Relaxed surfaces of CuNi2Al (Pmma)

Miller indices refer to the conventional cell with roughly a = 5.0 Å, b = 3.6 Å, c = 5.0 Å. A slab's termination, or an adsorbate's site, needn't be the most stable one. Unless it was free, the lattice is the bulk crystal's, which may come from another functional.

A (012) slab (10 Al, 10 Cu and 20 Ni atoms), relaxed in RPBE:
40
Lattice="5.0735 0 0 0 9.0003 0 0 0 22.7085" pbc="T T F"
Cu 2.538 1.52 7.127
Cu 5.073 1.52 7.127
Al 1.268 8.179 7.072
Ni 1.268 3.789 7.203
Al 3.805 3.843 7.185
Ni 2.543 6.021 7.234
Ni 5.067 6.021 7.234
Ni 3.805 8.282 7.281
Ni 1.268 0.675 9.185
Ni 2.542 2.959 9.234
Ni 5.068 2.959 9.234
Al 1.268 5.167 9.206
Al 3.805 0.766 9.318
Ni 3.805 5.229 9.309
Cu 0.003 7.456 9.292
Cu 2.533 7.456 9.292
Al 1.268 2.09 11.239
Ni 1.268 6.615 11.341
Ni 3.805 2.174 11.367
Cu 0 4.394 11.354
Cu 2.537 4.394 11.354
Ni 0 8.894 11.354
Ni 2.537 8.894 11.354
Al 3.805 6.698 11.469
Cu 2.54 1.333 13.417
Cu 5.07 1.333 13.417
Ni 1.268 3.56 13.399
Al 1.268 8.022 13.391
Al 3.805 3.622 13.502
Ni 0.005 5.829 13.474
Ni 2.532 5.829 13.474
Ni 3.805 8.114 13.523
Ni 1.268 0.507 15.427
Ni 0.006 2.768 15.475
Ni 2.53 2.768 15.475
Al 1.268 4.946 15.523
Ni 3.805 5 15.506
Al 3.805 0.609 15.636
Cu 0.001 7.268 15.581
Cu 2.536 7.268 15.581

A (012) slab with C added as an adsorbate (20 Al, 1 C, 20 Cu and 40 Ni atoms), relaxed in RPBE with the first 48 atoms held:
81
Lattice="-10.1471 0 0 -5.0735 -9.0003 0 0 0 22.7085" pbc="T T F"
Al -8.879 -0.821 5.822
Al -3.805 -0.821 5.822
Cu -12.683 -7.48 5.877
Cu -10.148 -7.48 5.877
Cu -7.61 -7.48 5.877
Cu -5.074 -7.48 5.877
Al -11.415 -5.157 5.935
Al -6.342 -5.157 5.935
Ni -8.879 -5.211 5.953
Ni -3.805 -5.211 5.953
Ni -10.153 -2.98 5.984
Ni -7.604 -2.98 5.984
Ni -5.08 -2.98 5.984
Ni -2.53 -2.98 5.984
Ni -6.342 -0.719 6.031
Ni -1.268 -0.719 6.031
Ni -13.952 -8.325 7.935
Ni -8.879 -8.325 7.935
Ni -12.679 -6.041 7.984
Ni -10.152 -6.041 7.984
Ni -7.605 -6.041 7.984
Ni -5.079 -6.041 7.984
Al -8.879 -3.834 7.956
Al -3.805 -3.834 7.956
Cu -10.144 -1.545 8.042
Cu -7.614 -1.545 8.042
Cu -5.07 -1.545 8.042
Cu -2.54 -1.545 8.042
Al -11.415 -8.234 8.068
Al -6.342 -8.234 8.068
Ni -11.415 -3.772 8.059
Ni -6.342 -3.772 8.059
Al -13.952 -6.91 9.989
Al -8.879 -6.91 9.989
Ni -11.415 -6.827 10.117
Ni -6.342 -6.827 10.117
Cu -12.684 -4.606 10.104
Cu -10.147 -4.606 10.104
Cu -7.61 -4.606 10.104
Cu -5.074 -4.606 10.104
Ni -8.879 -2.385 10.091
Ni -3.805 -2.385 10.091
Ni -10.147 -0.106 10.104
Ni -7.61 -0.106 10.104
Ni -5.074 -0.106 10.104
Ni -2.537 -0.106 10.104
Al -11.415 -2.302 10.219
Al -6.342 -2.302 10.219
Al -8.875 -0.972 12.137
Al -3.808 -0.972 12.137
Cu -12.681 -7.663 12.167
Cu -10.149 -7.663 12.167
Cu -7.601 -7.655 12.178
Cu -5.082 -7.656 12.178
Al -11.415 -5.376 12.249
Ni -8.86 -5.436 12.163
Al -6.342 -5.362 12.238
Ni -3.823 -5.436 12.163
Ni -10.145 -3.164 12.215
Ni -7.614 -3.178 12.239
Ni -5.07 -3.178 12.239
Ni -2.538 -3.164 12.215
Ni -6.342 -0.882 12.272
Ni -1.268 -0.885 12.261
Ni -13.945 -8.494 14.182
Ni -8.886 -8.495 14.182
Ni -12.672 -6.233 14.231
Ni -10.158 -6.233 14.231
Ni -7.656 -6.259 14.317
Ni -5.028 -6.258 14.316
Ni -11.415 -4.001 14.255
Al -8.935 -4.024 14.253
Al -3.749 -4.024 14.253
Ni -6.342 -3.936 14.339
Cu -10.145 -1.732 14.334
Cu -7.617 -1.706 14.344
Cu -5.066 -1.706 14.344
Cu -2.538 -1.732 14.334
Al -6.342 -8.473 14.369
Al -11.415 -8.391 14.413
C -6.342 -5.476 15.223

A (012) slab with C added as an adsorbate (20 Al, 1 C, 20 Cu and 40 Ni atoms), relaxed in RPBE with the first 48 atoms held:
81
Lattice="-10.1471 0 0 -5.0735 -9.0003 0 0 0 22.7085" pbc="T T F"
Al -8.879 -0.821 5.822
Al -3.805 -0.821 5.822
Cu -12.683 -7.48 5.877
Cu -10.148 -7.48 5.877
Cu -7.61 -7.48 5.877
Cu -5.074 -7.48 5.877
Al -11.415 -5.157 5.935
Al -6.342 -5.157 5.935
Ni -8.879 -5.211 5.953
Ni -3.805 -5.211 5.953
Ni -10.153 -2.98 5.984
Ni -7.604 -2.98 5.984
Ni -5.08 -2.98 5.984
Ni -2.53 -2.98 5.984
Ni -6.342 -0.719 6.031
Ni -1.268 -0.719 6.031
Ni -13.952 -8.325 7.935
Ni -8.879 -8.325 7.935
Ni -12.679 -6.041 7.984
Ni -10.152 -6.041 7.984
Ni -7.605 -6.041 7.984
Ni -5.079 -6.041 7.984
Al -8.879 -3.834 7.956
Al -3.805 -3.834 7.956
Cu -10.144 -1.545 8.042
Cu -7.614 -1.545 8.042
Cu -5.07 -1.545 8.042
Cu -2.54 -1.545 8.042
Al -11.415 -8.234 8.068
Al -6.342 -8.234 8.068
Ni -11.415 -3.772 8.059
Ni -6.342 -3.772 8.059
Al -13.952 -6.91 9.989
Al -8.879 -6.91 9.989
Ni -11.415 -6.827 10.117
Ni -6.342 -6.827 10.117
Cu -12.684 -4.606 10.104
Cu -10.147 -4.606 10.104
Cu -7.61 -4.606 10.104
Cu -5.074 -4.606 10.104
Ni -8.879 -2.385 10.091
Ni -3.805 -2.385 10.091
Ni -10.147 -0.106 10.104
Ni -7.61 -0.106 10.104
Ni -5.074 -0.106 10.104
Ni -2.537 -0.106 10.104
Al -11.415 -2.302 10.219
Al -6.342 -2.302 10.219
Ni -8.878 -5.435 12.142
Al -8.878 -0.986 12.112
Al -3.805 -0.976 12.136
Cu -12.683 -7.66 12.198
Cu -10.148 -7.664 12.159
Cu -7.61 -7.664 12.16
Cu -5.076 -7.659 12.198
Al -11.411 -5.37 12.244
Al -6.347 -5.369 12.243
Ni -3.806 -5.437 12.166
Ni -10.141 -3.17 12.219
Ni -7.616 -3.169 12.22
Ni -5.072 -3.165 12.224
Ni -2.539 -3.165 12.224
Ni -6.343 -0.881 12.273
Ni -1.265 -0.88 12.274
Ni -8.879 -8.492 14.17
Ni -10.15 -6.228 14.209
Ni -7.609 -6.229 14.209
Ni -13.955 -8.496 14.301
Al -8.878 -4.056 14.269
Ni -11.419 -4.006 14.253
Ni -6.34 -4.006 14.253
Al -3.805 -4.002 14.252
Cu -10.147 -1.734 14.32
Cu -7.612 -1.73 14.32
Cu -5.074 -1.727 14.337
Cu -2.538 -1.727 14.338
Al -11.356 -8.413 14.384
Al -6.403 -8.415 14.385
Ni -12.684 -6.228 14.377
Ni -5.074 -6.226 14.377
C -13.953 -7.035 15.342

A (012) slab with O added as an adsorbate (20 Al, 20 Cu, 40 Ni and 1 O atoms), relaxed in RPBE with the first 48 atoms held:
81
Lattice="-10.1471 0 0 -5.0735 -9.0003 0 0 0 22.7085" pbc="T T F"
Al -8.879 -0.821 5.822
Al -3.805 -0.821 5.822
Cu -12.683 -7.48 5.877
Cu -10.148 -7.48 5.877
Cu -7.61 -7.48 5.877
Cu -5.074 -7.48 5.877
Al -11.415 -5.157 5.935
Al -6.342 -5.157 5.935
Ni -8.879 -5.211 5.953
Ni -3.805 -5.211 5.953
Ni -10.153 -2.98 5.984
Ni -7.604 -2.98 5.984
Ni -5.08 -2.98 5.984
Ni -2.53 -2.98 5.984
Ni -6.342 -0.719 6.031
Ni -1.268 -0.719 6.031
Ni -13.952 -8.325 7.935
Ni -8.879 -8.325 7.935
Ni -12.679 -6.041 7.984
Ni -10.152 -6.041 7.984
Ni -7.605 -6.041 7.984
Ni -5.079 -6.041 7.984
Al -8.879 -3.834 7.956
Al -3.805 -3.834 7.956
Cu -10.144 -1.545 8.042
Cu -7.614 -1.545 8.042
Cu -5.07 -1.545 8.042
Cu -2.54 -1.545 8.042
Al -11.415 -8.234 8.068
Al -6.342 -8.234 8.068
Ni -11.415 -3.772 8.059
Ni -6.342 -3.772 8.059
Al -13.952 -6.91 9.989
Al -8.879 -6.91 9.989
Ni -11.415 -6.827 10.117
Ni -6.342 -6.827 10.117
Cu -12.684 -4.606 10.104
Cu -10.147 -4.606 10.104
Cu -7.61 -4.606 10.104
Cu -5.074 -4.606 10.104
Ni -8.879 -2.385 10.091
Ni -3.805 -2.385 10.091
Ni -10.147 -0.106 10.104
Ni -7.61 -0.106 10.104
Ni -5.074 -0.106 10.104
Ni -2.537 -0.106 10.104
Al -11.415 -2.302 10.219
Al -6.342 -2.302 10.219
Al -8.879 -0.982 12.131
Al -3.805 -0.982 12.131
Cu -12.682 -7.662 12.151
Cu -10.149 -7.662 12.151
Cu -7.598 -7.665 12.197
Cu -5.086 -7.665 12.197
Al -11.415 -5.378 12.245
Ni -8.861 -5.443 12.159
Ni -3.822 -5.443 12.159
Ni -10.146 -3.173 12.213
Ni -7.616 -3.17 12.215
Ni -5.068 -3.17 12.215
Ni -2.538 -3.173 12.213
Al -6.342 -5.381 12.271
Ni -6.342 -0.88 12.27
Ni -1.268 -0.877 12.297
Ni -13.91 -8.528 14.143
Ni -8.921 -8.528 14.143
Ni -12.682 -6.242 14.209
Ni -10.148 -6.242 14.209
Ni -11.415 -4.013 14.25
Ni -6.342 -3.951 14.245
Ni -7.65 -6.213 14.294
Ni -5.034 -6.213 14.294
Al -8.888 -4.055 14.253
Al -3.795 -4.055 14.253
Cu -10.14 -1.758 14.33
Cu -2.543 -1.758 14.33
Cu -7.61 -1.739 14.329
Cu -5.074 -1.739 14.329
Al -11.416 -8.394 14.382
Al -6.342 -8.524 14.479
O -6.342 -6.996 15.436

A (012) slab with O added as an adsorbate (20 Al, 20 Cu, 40 Ni and 1 O atoms), relaxed in RPBE with the first 48 atoms held:
81
Lattice="-10.1471 0 0 -5.0735 -9.0003 0 0 0 22.7085" pbc="T T F"
Al -8.879 -0.821 5.822
Al -3.805 -0.821 5.822
Cu -12.683 -7.48 5.877
Cu -10.148 -7.48 5.877
Cu -7.61 -7.48 5.877
Cu -5.074 -7.48 5.877
Al -11.415 -5.157 5.935
Al -6.342 -5.157 5.935
Ni -8.879 -5.211 5.953
Ni -3.805 -5.211 5.953
Ni -10.153 -2.98 5.984
Ni -7.604 -2.98 5.984
Ni -5.08 -2.98 5.984
Ni -2.53 -2.98 5.984
Ni -6.342 -0.719 6.031
Ni -1.268 -0.719 6.031
Ni -13.952 -8.325 7.935
Ni -8.879 -8.325 7.935
Ni -12.679 -6.041 7.984
Ni -10.152 -6.041 7.984
Ni -7.605 -6.041 7.984
Ni -5.079 -6.041 7.984
Al -8.879 -3.834 7.956
Al -3.805 -3.834 7.956
Cu -10.144 -1.545 8.042
Cu -7.614 -1.545 8.042
Cu -5.07 -1.545 8.042
Cu -2.54 -1.545 8.042
Al -11.415 -8.234 8.068
Al -6.342 -8.234 8.068
Ni -11.415 -3.772 8.059
Ni -6.342 -3.772 8.059
Al -13.952 -6.91 9.989
Al -8.879 -6.91 9.989
Ni -11.415 -6.827 10.117
Ni -6.342 -6.827 10.117
Cu -12.684 -4.606 10.104
Cu -10.147 -4.606 10.104
Cu -7.61 -4.606 10.104
Cu -5.074 -4.606 10.104
Ni -8.879 -2.385 10.091
Ni -3.805 -2.385 10.091
Ni -10.147 -0.106 10.104
Ni -7.61 -0.106 10.104
Ni -5.074 -0.106 10.104
Ni -2.537 -0.106 10.104
Al -11.415 -2.302 10.219
Al -6.342 -2.302 10.219
Ni -8.88 -5.442 12.136
Al -8.865 -0.972 12.141
Al -3.799 -0.98 12.132
Cu -12.676 -7.671 12.191
Cu -10.158 -7.673 12.181
Cu -7.605 -7.664 12.155
Cu -5.069 -7.676 12.175
Al -6.337 -5.378 12.23
Ni -3.779 -5.431 12.159
Ni -10.143 -3.17 12.218
Ni -7.615 -3.177 12.207
Ni -5.066 -3.173 12.211
Ni -2.539 -3.163 12.221
Al -11.419 -5.388 12.255
Ni -6.337 -0.88 12.297
Ni -1.259 -0.878 12.277
Ni -8.844 -8.505 14.167
Ni -10.106 -6.203 14.198
Ni -7.616 -6.222 14.21
Ni -5.118 -6.201 14.204
Ni -11.431 -4.009 14.24
Ni -6.35 -4.005 14.245
Ni -14.015 -8.494 14.262
Ni -12.715 -6.218 14.313
Al -8.883 -4.054 14.265
Al -3.817 -4.045 14.265
Cu -7.615 -1.791 14.3
Cu -5.058 -1.758 14.33
Cu -10.159 -1.743 14.317
Cu -2.533 -1.735 14.333
Al -11.267 -8.48 14.447
Al -6.366 -8.382 14.393
O -12.631 -7.787 15.386

A (012) slab with O added as an adsorbate (20 Al, 20 Cu, 40 Ni and 1 O atoms), relaxed in RPBE with the first 48 atoms held:
81
Lattice="-10.1471 0 0 -5.0735 -9.0003 0 0 0 22.7085" pbc="T T F"
Al -8.879 -0.821 5.822
Al -3.805 -0.821 5.822
Cu -12.683 -7.48 5.877
Cu -10.148 -7.48 5.877
Cu -7.61 -7.48 5.877
Cu -5.074 -7.48 5.877
Al -11.415 -5.157 5.935
Al -6.342 -5.157 5.935
Ni -8.879 -5.211 5.953
Ni -3.805 -5.211 5.953
Ni -10.153 -2.98 5.984
Ni -7.604 -2.98 5.984
Ni -5.08 -2.98 5.984
Ni -2.53 -2.98 5.984
Ni -6.342 -0.719 6.031
Ni -1.268 -0.719 6.031
Ni -13.952 -8.325 7.935
Ni -8.879 -8.325 7.935
Ni -12.679 -6.041 7.984
Ni -10.152 -6.041 7.984
Ni -7.605 -6.041 7.984
Ni -5.079 -6.041 7.984
Al -8.879 -3.834 7.956
Al -3.805 -3.834 7.956
Cu -10.144 -1.545 8.042
Cu -7.614 -1.545 8.042
Cu -5.07 -1.545 8.042
Cu -2.54 -1.545 8.042
Al -11.415 -8.234 8.068
Al -6.342 -8.234 8.068
Ni -11.415 -3.772 8.059
Ni -6.342 -3.772 8.059
Al -13.952 -6.91 9.989
Al -8.879 -6.91 9.989
Ni -11.415 -6.827 10.117
Ni -6.342 -6.827 10.117
Cu -12.684 -4.606 10.104
Cu -10.147 -4.606 10.104
Cu -7.61 -4.606 10.104
Cu -5.074 -4.606 10.104
Ni -8.879 -2.385 10.091
Ni -3.805 -2.385 10.091
Ni -10.147 -0.106 10.104
Ni -7.61 -0.106 10.104
Ni -5.074 -0.106 10.104
Ni -2.537 -0.106 10.104
Al -11.415 -2.302 10.219
Al -6.342 -2.302 10.219
Ni -8.885 -5.45 12.131
Ni -3.804 -5.446 12.133
Al -8.875 -0.978 12.133
Al -3.793 -0.967 12.15
Cu -12.684 -7.664 12.155
Cu -10.141 -7.686 12.184
Cu -7.602 -7.691 12.21
Cu -5.089 -7.672 12.178
Al -11.42 -5.377 12.244
Al -6.344 -5.377 12.243
Ni -10.144 -3.18 12.211
Ni -7.619 -3.174 12.221
Ni -5.066 -3.169 12.213
Ni -2.55 -3.148 12.245
Ni -6.342 -0.885 12.262
Ni -1.252 -0.89 12.276
Ni -13.953 -8.496 14.163
Ni -12.692 -6.233 14.213
Ni -10.152 -6.221 14.208
Ni -7.623 -6.184 14.196
Ni -5.068 -6.228 14.21
Ni -8.944 -8.469 14.272
Al -8.882 -4.056 14.26
Al -3.808 -4.077 14.254
Ni -11.411 -4.012 14.251
Ni -6.34 -4.004 14.257
Cu -10.113 -1.757 14.297
Cu -5.114 -1.76 14.298
Cu -7.611 -1.73 14.331
Al -11.443 -8.383 14.371
Cu -2.536 -1.807 14.387
Al -6.273 -8.365 14.521
O -2.512 -0.143 15.46

A (210) slab (10 Al, 10 Cu and 20 Ni atoms), relaxed in RPBE:
40
Lattice="5.0725 0 0 0 9.0009 0 0 0 22.5215" pbc="T T F"
Al 3.722 2.144 7.039
Cu 5.061 4.399 7.02
Al 1.35 6.644 7.039
Cu 0.011 8.9 7.02
Ni 2.522 4.385 7.138
Ni 2.55 8.886 7.138
Ni 1.221 2.135 7.158
Ni 3.852 6.636 7.158
Al 1.374 0.708 9.17
Ni 3.876 0.719 9.161
Ni 2.534 2.957 9.169
Cu 5.061 2.979 9.167
Ni 1.197 5.22 9.161
Al 3.698 5.208 9.17
Cu 0.011 7.48 9.167
Ni 2.538 7.457 9.169
Cu 0 1.535 11.261
Ni 2.536 1.535 11.261
Al 1.374 3.785 11.261
Ni 3.864 3.785 11.261
Cu 0 6.036 11.261
Ni 2.536 6.036 11.261
Ni 1.208 8.286 11.261
Al 3.699 8.286 11.261
Cu 0.011 0.091 13.354
Ni 2.538 0.114 13.352
Ni 1.197 2.351 13.361
Al 3.698 2.363 13.351
Ni 2.534 4.614 13.352
Cu 5.061 4.592 13.354
Al 1.374 6.863 13.351
Ni 3.876 6.852 13.361
Ni 3.852 0.935 15.364
Ni 2.522 3.186 15.384
Ni 1.221 5.436 15.364
Ni 2.55 7.686 15.384
Al 1.35 0.927 15.482
Cu 5.061 3.172 15.501
Al 3.722 5.427 15.482
Cu 0.011 7.672 15.501

A (210) slab with C added as an adsorbate (20 Al, 1 C, 20 Cu and 40 Ni atoms), relaxed in RPBE with the first 48 atoms held:
81
Lattice="-10.145 0 0 -5.0725 -9.0009 0 0 0 22.5215" pbc="T T F"
Al -11.495 -6.857 5.789
Al -6.423 -6.857 5.789
Cu -10.156 -4.602 5.77
Cu -5.084 -4.602 5.77
Al -8.795 -2.357 5.789
Al -3.722 -2.357 5.789
Cu -10.134 -0.101 5.77
Cu -5.061 -0.101 5.77
Ni -13.997 -6.866 5.908
Ni -8.924 -6.866 5.908
Ni -12.695 -4.616 5.888
Ni -7.623 -4.616 5.888
Ni -11.365 -2.365 5.908
Ni -6.293 -2.365 5.908
Ni -7.595 -0.115 5.888
Ni -2.522 -0.115 5.888
Al -13.843 -8.293 7.92
Ni -11.342 -8.282 7.911
Al -8.771 -8.293 7.92
Ni -6.269 -8.282 7.911
Ni -12.683 -6.044 7.919
Cu -10.156 -6.022 7.917
Ni -7.611 -6.044 7.919
Cu -5.084 -6.022 7.917
Al -11.519 -3.793 7.92
Ni -8.948 -3.781 7.911
Al -6.447 -3.793 7.92
Ni -3.876 -3.781 7.911
Cu -10.134 -1.521 7.917
Ni -7.607 -1.544 7.919
Cu -5.061 -1.521 7.917
Ni -2.534 -1.544 7.919
Ni -12.681 -7.466 10.011
Cu -10.145 -7.466 10.011
Ni -7.609 -7.466 10.011
Cu -5.072 -7.466 10.011
Ni -11.353 -5.215 10.011
Al -8.771 -5.215 10.011
Ni -6.281 -5.215 10.011
Al -3.699 -5.215 10.011
Cu -10.145 -2.965 10.011
Ni -7.609 -2.965 10.011
Cu -5.072 -2.965 10.011
Ni -2.536 -2.965 10.011
Ni -8.937 -0.715 10.011
Al -6.446 -0.715 10.011
Ni -3.864 -0.715 10.011
Al -1.374 -0.715 10.011
Ni -12.663 -8.891 12.105
Cu -10.112 -8.934 12.129
Ni -7.605 -8.878 12.099
Cu -5.051 -8.913 12.1
Ni -3.875 -6.654 12.113
Al -11.515 -6.648 12.102
Ni -8.955 -6.639 12.101
Al -6.451 -6.629 12.087
Cu -10.167 -4.404 12.108
Ni -7.623 -4.384 12.092
Cu -5.097 -4.42 12.094
Ni -2.543 -4.379 12.117
Ni -6.235 -2.151 12.128
Ni -11.342 -2.144 12.131
Al -8.751 -2.134 12.105
Al -3.671 -2.15 12.097
Ni -11.326 -8.092 14.122
Ni -6.241 -8.018 14.093
Ni -12.676 -5.87 14.138
Ni -7.622 -5.808 14.125
Ni -8.953 -3.563 14.11
Ni -7.53 -1.316 14.137
Al -8.787 -7.996 14.218
Ni -3.926 -3.78 14.175
Al -6.484 -3.596 14.217
Ni -2.361 -1.121 14.207
Al -13.831 -8.085 14.252
Cu -5.103 -5.894 14.279
Cu -10.165 -5.809 14.266
Al -11.526 -3.547 14.278
Cu -10.047 -1.31 14.261
Cu -4.944 -1.398 14.357
C -3.252 -2.396 14.995

A (210) slab with C added as an adsorbate (20 Al, 1 C, 20 Cu and 40 Ni atoms), relaxed in RPBE with the first 48 atoms held:
81
Lattice="-10.145 0 0 -5.0725 -9.0009 0 0 0 22.5215" pbc="T T F"
Al -11.495 -6.857 5.789
Al -6.423 -6.857 5.789
Cu -10.156 -4.602 5.77
Cu -5.084 -4.602 5.77
Al -8.795 -2.357 5.789
Al -3.722 -2.357 5.789
Cu -10.134 -0.101 5.77
Cu -5.061 -0.101 5.77
Ni -13.997 -6.866 5.908
Ni -8.924 -6.866 5.908
Ni -12.695 -4.616 5.888
Ni -7.623 -4.616 5.888
Ni -11.365 -2.365 5.908
Ni -6.293 -2.365 5.908
Ni -7.595 -0.115 5.888
Ni -2.522 -0.115 5.888
Al -13.843 -8.293 7.92
Ni -11.342 -8.282 7.911
Al -8.771 -8.293 7.92
Ni -6.269 -8.282 7.911
Ni -12.683 -6.044 7.919
Cu -10.156 -6.022 7.917
Ni -7.611 -6.044 7.919
Cu -5.084 -6.022 7.917
Al -11.519 -3.793 7.92
Ni -8.948 -3.781 7.911
Al -6.447 -3.793 7.92
Ni -3.876 -3.781 7.911
Cu -10.134 -1.521 7.917
Ni -7.607 -1.544 7.919
Cu -5.061 -1.521 7.917
Ni -2.534 -1.544 7.919
Ni -12.681 -7.466 10.011
Cu -10.145 -7.466 10.011
Ni -7.609 -7.466 10.011
Cu -5.072 -7.466 10.011
Ni -11.353 -5.215 10.011
Al -8.771 -5.215 10.011
Ni -6.281 -5.215 10.011
Al -3.699 -5.215 10.011
Cu -10.145 -2.965 10.011
Ni -7.609 -2.965 10.011
Cu -5.072 -2.965 10.011
Ni -2.536 -2.965 10.011
Ni -8.937 -0.715 10.011
Al -6.446 -0.715 10.011
Ni -3.864 -0.715 10.011
Al -1.374 -0.715 10.011
Ni -12.668 -8.866 12.106
Cu -10.11 -8.91 12.1
Ni -7.579 -8.899 12.124
Cu -5.055 -8.917 12.138
Ni -8.93 -6.666 12.126
Ni -3.899 -6.651 12.106
Al -11.513 -6.638 12.084
Al -6.452 -6.623 12.1
Cu -10.153 -4.457 12.095
Ni -7.645 -4.358 12.124
Cu -5.11 -4.4 12.096
Ni -2.565 -4.402 12.093
Al -8.705 -2.092 12.069
Ni -6.239 -2.135 12.127
Al -3.662 -2.132 12.109
Ni -11.269 -2.223 12.154
C -10.717 -2.144 13.975
Ni -11.315 -8.057 14.104
Ni -12.71 -5.892 14.108
Ni -7.649 -5.786 14.139
Ni -3.938 -3.545 14.103
Ni -9.214 -3.303 14.112
Al -13.81 -7.983 14.225
Ni -6.273 -7.987 14.163
Al -6.531 -3.53 14.226
Ni -2.309 -1.385 14.182
Ni -7.557 -1.244 14.163
Al -8.747 -8.092 14.257
Cu -10.147 -5.836 14.263
Cu -5.108 -5.775 14.251
Cu -4.995 -1.308 14.253
Al -11.716 -3.842 14.464
Cu -9.907 -0.888 15.097

A (210) slab with C added as an adsorbate (20 Al, 1 C, 20 Cu and 40 Ni atoms), relaxed in RPBE with the first 48 atoms held:
81
Lattice="-10.145 0 0 -5.0725 -9.0009 0 0 0 22.5215" pbc="T T F"
Al -11.495 -6.857 5.789
Al -6.423 -6.857 5.789
Cu -10.156 -4.602 5.77
Cu -5.084 -4.602 5.77
Al -8.795 -2.357 5.789
Al -3.722 -2.357 5.789
Cu -10.134 -0.101 5.77
Cu -5.061 -0.101 5.77
Ni -13.997 -6.866 5.908
Ni -8.924 -6.866 5.908
Ni -12.695 -4.616 5.888
Ni -7.623 -4.616 5.888
Ni -11.365 -2.365 5.908
Ni -6.293 -2.365 5.908
Ni -7.595 -0.115 5.888
Ni -2.522 -0.115 5.888
Al -13.843 -8.293 7.92
Ni -11.342 -8.282 7.911
Al -8.771 -8.293 7.92
Ni -6.269 -8.282 7.911
Ni -12.683 -6.044 7.919
Cu -10.156 -6.022 7.917
Ni -7.611 -6.044 7.919
Cu -5.084 -6.022 7.917
Al -11.519 -3.793 7.92
Ni -8.948 -3.781 7.911
Al -6.447 -3.793 7.92
Ni -3.876 -3.781 7.911
Cu -10.134 -1.521 7.917
Ni -7.607 -1.544 7.919
Cu -5.061 -1.521 7.917
Ni -2.534 -1.544 7.919
Ni -12.681 -7.466 10.011
Cu -10.145 -7.466 10.011
Ni -7.609 -7.466 10.011
Cu -5.072 -7.466 10.011
Ni -11.353 -5.215 10.011
Al -8.771 -5.215 10.011
Ni -6.281 -5.215 10.011
Al -3.699 -5.215 10.011
Cu -10.145 -2.965 10.011
Ni -7.609 -2.965 10.011
Cu -5.072 -2.965 10.011
Ni -2.536 -2.965 10.011
Ni -8.937 -0.715 10.011
Al -6.446 -0.715 10.011
Ni -3.864 -0.715 10.011
Al -1.374 -0.715 10.011
Ni -12.708 -8.894 12.103
Cu -10.08 -8.884 12.089
Ni -7.598 -8.89 12.116
Cu -5.066 -8.916 12.117
Ni -3.87 -6.662 12.128
Al -11.518 -6.607 12.102
Ni -8.937 -6.649 12.127
Al -6.439 -6.639 12.099
Cu -10.16 -4.414 12.107
Ni -7.608 -4.38 12.119
Cu -5.087 -4.405 12.121
Ni -2.542 -4.389 12.106
Ni -11.351 -2.156 12.112
Al -8.82 -2.17 12.111
Al -3.681 -2.15 12.113
Ni -6.278 -2.135 12.148
C -6.398 -0.64 13.335
Ni -6.29 -8.065 14.117
Ni -12.693 -5.829 14.141
Ni -7.617 -5.832 14.135
Ni -8.933 -3.589 14.13
Ni -3.849 -3.576 14.131
Ni -2.53 -1.327 14.147
Ni -11.358 -8.021 14.196
Al -11.501 -3.584 14.249
Al -13.914 -8.057 14.327
Al -8.757 -8.066 14.31
Cu -10.152 -5.828 14.27
Cu -5.084 -5.84 14.267
Al -6.416 -3.645 14.334
Ni -7.704 -1.421 14.313
Cu -10.174 -1.341 14.27
Cu -4.984 -1.391 14.483

A (210) slab with O added as an adsorbate (20 Al, 20 Cu, 40 Ni and 1 O atoms), relaxed in RPBE with the first 48 atoms held:
81
Lattice="-10.145 0 0 -5.0725 -9.0009 0 0 0 22.5215" pbc="T T F"
Al -11.495 -6.857 5.789
Al -6.423 -6.857 5.789
Cu -10.156 -4.602 5.77
Cu -5.084 -4.602 5.77
Al -8.795 -2.357 5.789
Al -3.722 -2.357 5.789
Cu -10.134 -0.101 5.77
Cu -5.061 -0.101 5.77
Ni -13.997 -6.866 5.908
Ni -8.924 -6.866 5.908
Ni -12.695 -4.616 5.888
Ni -7.623 -4.616 5.888
Ni -11.365 -2.365 5.908
Ni -6.293 -2.365 5.908
Ni -7.595 -0.115 5.888
Ni -2.522 -0.115 5.888
Al -13.843 -8.293 7.92
Ni -11.342 -8.282 7.911
Al -8.771 -8.293 7.92
Ni -6.269 -8.282 7.911
Ni -12.683 -6.044 7.919
Cu -10.156 -6.022 7.917
Ni -7.611 -6.044 7.919
Cu -5.084 -6.022 7.917
Al -11.519 -3.793 7.92
Ni -8.948 -3.781 7.911
Al -6.447 -3.793 7.92
Ni -3.876 -3.781 7.911
Cu -10.134 -1.521 7.917
Ni -7.607 -1.544 7.919
Cu -5.061 -1.521 7.917
Ni -2.534 -1.544 7.919
Ni -12.681 -7.466 10.011
Cu -10.145 -7.466 10.011
Ni -7.609 -7.466 10.011
Cu -5.072 -7.466 10.011
Ni -11.353 -5.215 10.011
Al -8.771 -5.215 10.011
Ni -6.281 -5.215 10.011
Al -3.699 -5.215 10.011
Cu -10.145 -2.965 10.011
Ni -7.609 -2.965 10.011
Cu -5.072 -2.965 10.011
Ni -2.536 -2.965 10.011
Ni -8.937 -0.715 10.011
Al -6.446 -0.715 10.011
Ni -3.864 -0.715 10.011
Al -1.374 -0.715 10.011
Ni -12.685 -8.887 12.1
Cu -10.135 -8.911 12.093
Ni -7.615 -8.901 12.115
Cu -5.07 -8.912 12.092
Ni -3.878 -6.651 12.095
Al -11.514 -6.643 12.091
Ni -8.941 -6.649 12.097
Al -6.443 -6.642 12.098
Cu -10.157 -4.413 12.108
Ni -7.607 -4.396 12.086
Cu -5.068 -4.394 12.124
Ni -2.533 -4.384 12.125
Ni -11.347 -2.169 12.141
Ni -6.27 -2.153 12.101
Al -8.77 -2.143 12.091
Al -3.69 -2.144 12.12
Ni -11.367 -8.068 14.112
Ni -6.294 -8.066 14.11
Ni -12.694 -5.877 14.105
Ni -7.621 -5.82 14.124
Ni -8.922 -3.573 14.096
Ni -7.601 -1.322 14.129
Al -13.874 -8.08 14.228
Al -8.798 -8.064 14.214
Cu -10.149 -5.845 14.246
Cu -5.083 -5.841 14.241
Al -6.437 -3.588 14.217
Ni -3.895 -3.573 14.199
Cu -10.108 -1.312 14.218
Cu -5.109 -1.304 14.226
Ni -2.541 -1.273 14.204
Al -11.423 -3.641 14.342
O -2.546 -2.819 15.335
